Relaxed surfaces of AlNaC2N4 (Pbcn)

Miller indices refer to the conventional cell with roughly a = 9.1 Å, b = 7.1 Å, c = 5.7 Å. A slab's termination, or an adsorbate's site, needn't be the most stable one. Unless it was free, the lattice is the bulk crystal's, which may come from another functional.

A (021) slab (16 Al, 32 C, 64 N and 16 Na atoms), relaxed in r2SCAN:
128
Lattice="9.1554 0 0 0 13.0051 0 0 0 26.4112" pbc="T T F"
N 1.167 4.118 7.478
N 3.411 10.62 7.478
C 2.306 4.127 7.804
C 2.271 10.63 7.804
N 1.101 0.466 8
C 2.258 0.865 7.975
N 3.414 1.265 7.959
N 3.476 6.968 8
C 2.319 7.368 7.975
N 1.164 7.767 7.959
N 3.516 4.136 8.201
N 1.061 10.638 8.201
Na 9.154 2.468 8.591
Na 0.002 5.787 8.564
Na 4.579 8.97 8.591
Na 4.576 12.289 8.564
Al 4.35 2.586 8.929
Al 0.227 9.089 8.929
Al 4.344 5.653 9.026
Al 0.234 12.156 9.026
N 5.806 1.322 9.391
N 5.612 4.159 9.44
N 7.927 7.825 9.391
N 8.121 10.661 9.44
C 6.941 0.953 9.603
C 6.792 7.456 9.603
N 8.092 0.554 9.835
C 6.791 4.136 9.835
N 5.641 7.057 9.835
C 6.942 10.639 9.835
N 7.943 4.098 10.178
N 5.79 10.601 10.178
N 3.402 2.416 10.601
N 1.176 8.918 10.601
N 3.501 5.879 10.746
N 1.077 12.382 10.746
C 2.209 2.398 10.784
C 2.369 8.901 10.784
C 2.305 5.564 10.878
C 2.273 12.067 10.878
N 0.998 2.381 11.003
N 1.149 5.266 10.975
N 3.58 8.884 11.003
N 3.429 11.768 10.975
Na 4.645 0.694 11.669
Al 9.131 0.775 11.658
Na 9.088 7.196 11.669
Al 4.602 7.277 11.658
Al 9.114 3.917 11.792
Na 4.635 3.954 11.844
Al 4.619 10.419 11.792
Na 9.098 10.456 11.844
N 8.091 2.301 12.43
N 5.643 8.804 12.43
N 5.779 5.933 12.499
N 7.954 12.435 12.499
C 6.934 5.632 12.671
C 6.799 12.134 12.671
C 6.911 2.262 12.812
C 6.822 8.765 12.812
N 8.109 5.295 12.858
N 5.624 11.797 12.858
N 5.757 2.222 13.147
N 7.976 8.725 13.147
N 1.179 0.628 13.264
N 3.398 7.13 13.264
C 2.334 0.588 13.599
N 1.046 4.058 13.553
C 2.244 7.09 13.599
N 3.531 10.561 13.553
C 2.222 3.721 13.74
C 2.356 10.224 13.74
N 3.376 3.42 13.912
N 1.202 9.923 13.912
N 3.513 0.549 13.981
N 1.065 7.052 13.981
Al 0.041 5.436 14.619
Na 4.52 5.399 14.567
Na 0.057 11.902 14.567
Al 4.537 11.939 14.619
Na 0.067 2.157 14.742
Na 4.51 8.659 14.742
Al 4.553 2.076 14.753
Al 0.025 8.578 14.753
N 5.575 0.469 15.408
N 8.006 4.087 15.436
N 8.158 6.972 15.408
N 5.727 10.59 15.436
C 6.851 3.789 15.534
C 6.882 10.291 15.534
C 6.787 0.452 15.627
C 6.946 6.954 15.627
N 5.655 3.473 15.665
N 8.078 9.976 15.665
N 7.98 0.435 15.81
N 5.753 6.937 15.81
N 1.212 5.255 16.233
N 3.366 11.757 16.233
N 3.514 2.296 16.576
C 2.365 5.217 16.576
N 1.063 8.798 16.576
C 2.213 11.719 16.576
C 2.363 1.897 16.808
C 2.214 8.399 16.808
N 1.229 1.528 17.02
N 3.544 5.194 16.972
N 3.349 8.031 17.02
N 1.034 11.697 16.972
Al 4.811 3.7 17.385
Al 8.922 10.202 17.385
Al 8.928 0.264 17.482
Al 4.805 6.767 17.482
Na 4.576 0.382 17.82
Na 9.153 3.566 17.847
Na 0.001 6.885 17.82
Na 4.58 10.069 17.847
N 5.639 5.217 18.21
N 8.094 11.72 18.21
C 6.836 1.985 18.436
N 5.679 2.384 18.411
C 6.897 8.488 18.436
N 8.054 8.887 18.411
N 7.991 1.586 18.452
N 5.742 8.088 18.452
C 6.849 5.226 18.608
C 6.884 11.728 18.608
N 7.988 5.235 18.934
N 5.745 11.738 18.934

A (011) slab (12 Al, 24 C, 48 N and 12 Na atoms), relaxed in r2SCAN:
96
Lattice="8.8265 0 0 0 9.1554 0 0 0 27.4844" pbc="T T F"
N 5.178 3.486 7.304
C 4.737 2.351 7.518
Na 6.465 0.008 7.734
N 4.307 1.231 7.706
N 7.632 5.693 7.683
N 1.308 3.305 8.174
Al 6.327 4.565 8.219
C 8.003 6.775 8.151
C 1.424 2.15 8.424
N 8.369 7.851 8.573
N 1.554 0.924 8.726
Na 3.226 4.452 8.691
Al 3.287 0.216 9.032
N 4.656 7.969 8.999
C 4.95 6.817 9.195
N 5.279 5.638 9.378
N 7.58 1.185 9.603
C 7.245 2.333 9.651
N 6.874 3.525 9.689
Na 0.275 4.65 9.777
Al 0.325 9.082 9.89
N 2.082 8.089 10.096
C 2.2 6.9 10.413
N 3.981 1.16 10.532
C 4.072 2.345 10.736
N 2.297 5.73 10.689
N 4.172 3.547 10.965
Na 5.979 9.102 11.017
Al 5.877 4.585 11.129
N 7.425 5.764 11.323
C 7.763 6.922 11.373
N 8.143 8.097 11.424
N 0.713 1.027 11.67
C 1.082 2.208 11.733
N 1.413 3.368 11.791
Al 2.931 4.576 12.182
Na 2.894 9.126 12.219
N 4.687 5.621 12.312
N 6.567 3.398 12.53
C 4.824 6.807 12.641
C 6.691 2.226 12.785
N 4.946 7.969 12.929
Al 8.572 0 13.099
N 6.826 1.034 13.08
Na 8.626 4.57 13.091
C 1.612 6.796 13.538
N 1.28 7.952 13.489
N 1.983 5.616 13.601
C 3.769 2.359 13.947
N 3.399 3.539 13.884
N 4.102 1.204 13.996
Al 5.636 0 14.385
Na 5.582 4.586 14.394
N 7.381 8.122 14.405
N 0.435 1.186 14.555
C 7.517 6.929 14.7
C 0.558 2.348 14.844
N 7.641 5.757 14.955
N 0.694 3.534 15.173
Na 2.487 0.03 15.265
Al 2.45 4.579 15.302
N 3.968 5.787 15.694
C 4.299 6.947 15.751
N 4.668 8.128 15.814
N 6.065 1.059 16.06
C 6.445 2.233 16.111
N 6.783 3.391 16.162
Al 8.331 4.571 16.355
Na 8.229 0.053 16.467
N 1.209 5.608 16.519
C 1.31 6.81 16.748
N 3.084 3.426 16.796
N 1.4 7.996 16.952
C 3.181 2.255 17.072
N 3.3 1.066 17.388
Al 5.056 0.073 17.594
Na 5.106 4.505 17.707
N 7.333 5.631 17.795
C 6.963 6.822 17.834
N 6.628 7.971 17.882
N 0.102 3.517 18.107
C 0.431 2.338 18.29
N 0.725 1.186 18.485
Al 2.094 8.94 18.452
Na 2.155 4.704 18.794
N 3.828 8.232 18.759
N 5.839 1.305 18.912
C 3.957 7.005 19.06
C 6.205 2.38 19.334
Al 7.881 4.59 19.266
N 4.074 5.85 19.31
N 6.576 3.462 19.801
N 1.075 7.924 19.779
Na 7.742 9.147 19.75
C 0.644 6.804 19.966
N 0.203 5.67 20.18

A (010) slab (8 Al, 16 C, 32 N and 8 Na atoms), relaxed in r2SCAN:
64
Lattice="5.5144 0 0 0 9.1554 0 0 0 27.3413" pbc="T T F"
N 2.691 3.505 7.35
N 0.066 5.65 7.35
Na 1.379 0 7.528
C 3.055 2.371 7.679
C 5.216 6.785 7.679
N 3.422 1.249 7.967
Al 1.379 4.578 8.008
N 4.849 7.906 7.967
N 0.558 3.407 9.212
N 2.2 5.748 9.212
Al 4.136 0 9.319
Na 4.136 4.578 9.32
C 0.459 2.214 9.357
C 2.298 6.942 9.357
N 0.345 1.009 9.542
N 2.412 8.146 9.542
N 3.096 1.043 10.823
N 5.176 8.112 10.823
Al 1.379 0 10.987
C 3.278 2.223 11.155
Na 1.379 4.578 11.17
C 4.994 6.932 11.155
N 3.446 3.382 11.446
N 4.825 5.774 11.446
N 0.687 1.194 12.416
N 2.07 7.961 12.416
C 0.52 2.349 12.721
C 2.237 6.807 12.721
Na 4.136 0 12.83
Al 4.136 4.578 12.879
N 0.334 3.524 13.062
N 2.423 5.631 13.062
N 3.091 3.524 14.28
N 5.181 5.631 14.28
Na 1.379 0 14.511
Al 1.379 4.578 14.462
C 3.277 2.349 14.62
C 4.994 6.807 14.62
N 3.444 1.194 14.925
N 4.828 7.961 14.925
N 0.689 3.382 15.895
N 2.068 5.774 15.895
C 0.521 2.223 16.187
Na 4.136 4.578 16.171
C 2.236 6.932 16.187
Al 4.136 0 16.354
N 0.339 1.043 16.518
N 2.419 8.112 16.518
N 3.102 1.009 17.8
N 5.169 8.146 17.8
Al 1.379 0 18.023
C 3.216 2.214 17.984
Na 1.379 4.578 18.022
C 5.056 6.942 17.984
N 3.315 3.407 18.129
N 4.957 5.748 18.129
Al 4.136 4.578 19.333
N 0.665 1.249 19.374
N 2.092 7.906 19.374
C 0.298 2.371 19.663
C 2.459 6.785 19.663
Na 4.136 0 19.813
N 5.449 3.505 19.991
N 2.823 5.65 19.991
